Relaxed point defects in Mo5N6 (P63/mcm)

Each is one defect in a periodic cell, named by the atoms that it adds and removes. Nearby atoms may have rearranged, and its site needn't be the most stable one. Unless it was free, the lattice is the bulk crystal's, which may come from another functional.

One N vacancy (Mo40N47), relaxed in r2SCAN:
87
Lattice="-9.7962 0 0 4.8981 -8.4838 0 0 0 11.0398" pbc="T T T"
Mo -4.891 -5.659 0.008
Mo 0.028 -5.636 0.017
Mo -4.87 -2.848 0.017
Mo 0.007 -2.825 0.008
Mo -2.513 -7.011 0.056
Mo -7.411 -1.473 0.056
N -0.874 -7.045 1.435
N -5.772 -1.439 1.435
N -3.236 0 1.45
N -5.713 -7.045 1.458
N -3.264 -5.653 1.465
N 1.635 -5.671 1.45
N -5.676 -4.236 1.474
N -0.778 -4.248 1.474
N -3.263 -2.813 1.45
N 1.635 -2.831 1.465
N -0.815 -1.439 1.458
Mo -4.067 -7.063 2.723
Mo 0.798 -7.095 2.728
Mo -8.965 -1.42 2.723
Mo -4.101 -1.389 2.728
Mo -6.506 0 2.666
Mo -1.581 0 2.743
Mo -6.535 -5.633 2.766
Mo -1.65 -5.622 2.778
Mo -4.046 -4.235 2.769
Mo 0.852 -4.249 2.769
Mo -6.548 -2.862 2.778
Mo -1.637 -2.851 2.766
N -8.107 0 3.975
N -3.239 0 4.03
N -0.825 -7.057 4.05
N 4.063 -7.062 4.067
N -3.279 -5.673 4.074
N 1.615 -5.694 4.053
N -5.687 -4.25 4.071
N -0.789 -4.234 4.071
N -3.283 -2.79 4.053
N 1.619 -2.811 4.074
N -5.723 -1.427 4.05
N -0.835 -1.422 4.067
Mo -2.45 -7.082 5.503
Mo 2.447 -7.078 5.511
Mo -4.901 -5.671 5.522
Mo -0.002 -5.679 5.517
Mo -4.9 -2.805 5.517
Mo -0.003 -2.812 5.522
Mo -7.348 -1.402 5.503
Mo -2.451 -1.406 5.511
N -4.061 -7.053 6.989
N 0.811 -7.049 6.986
N -6.518 -5.676 6.974
N -1.622 -5.695 6.988
N -4.102 -4.248 6.979
N 0.796 -4.236 6.979
N -6.52 -2.789 6.988
N -1.62 -2.808 6.974
N -8.959 -1.431 6.989
N -4.087 -1.435 6.986
N -6.567 0 7.001
N -1.659 0 6.975
Mo -0.813 -7.103 8.307
Mo 4.096 -7.096 8.276
Mo -3.249 -5.631 8.294
Mo 1.647 -5.631 8.273
Mo -5.745 -4.238 8.275
Mo -0.847 -4.246 8.275
Mo -8.147 -2.853 8.294
Mo -3.251 -2.853 8.273
Mo -5.711 -1.381 8.307
Mo -0.802 -1.388 8.276
Mo -8.199 0 8.306
Mo -3.3 0 8.272
N -4.08 -7.044 9.591
N 0.836 -7.049 9.582
N -6.512 -5.678 9.576
N -1.606 -5.672 9.593
N 0.791 -4.254 9.58
N -4.108 -4.23 9.58
N -6.504 -2.812 9.593
N -1.613 -2.806 9.576
N -4.062 -1.435 9.582
N 0.818 -1.44 9.591
N -6.59 0 9.632
N -1.661 0 9.575
Mo 2.442 -7.07 11.034
Mo -2.456 -1.413 11.034
